Relaxed crystal structures

Ni2BeGe2 (P-3m1), relaxed in r2SCAN:
{"group": "P-3m1", "cell": {"a": 3.902, "c": 4.71}, "sites": [["Be", "1a", 0, 0, 0], ["Ni", "2d", "1/3", "2/3", 0.1522], ["Ge", "2d", "1/3", "2/3", 0.6588]]}

Ni2ZnGe2 (P-3m1), relaxed in r2SCAN:
{"group": "P-3m1", "cell": {"a": 4.105, "c": 4.695}, "sites": [["Zn", "1a", 0, 0, 0], ["Ni", "2d", "1/3", "2/3", 0.1594], ["Ge", "2d", "1/3", "2/3", 0.6588]]}
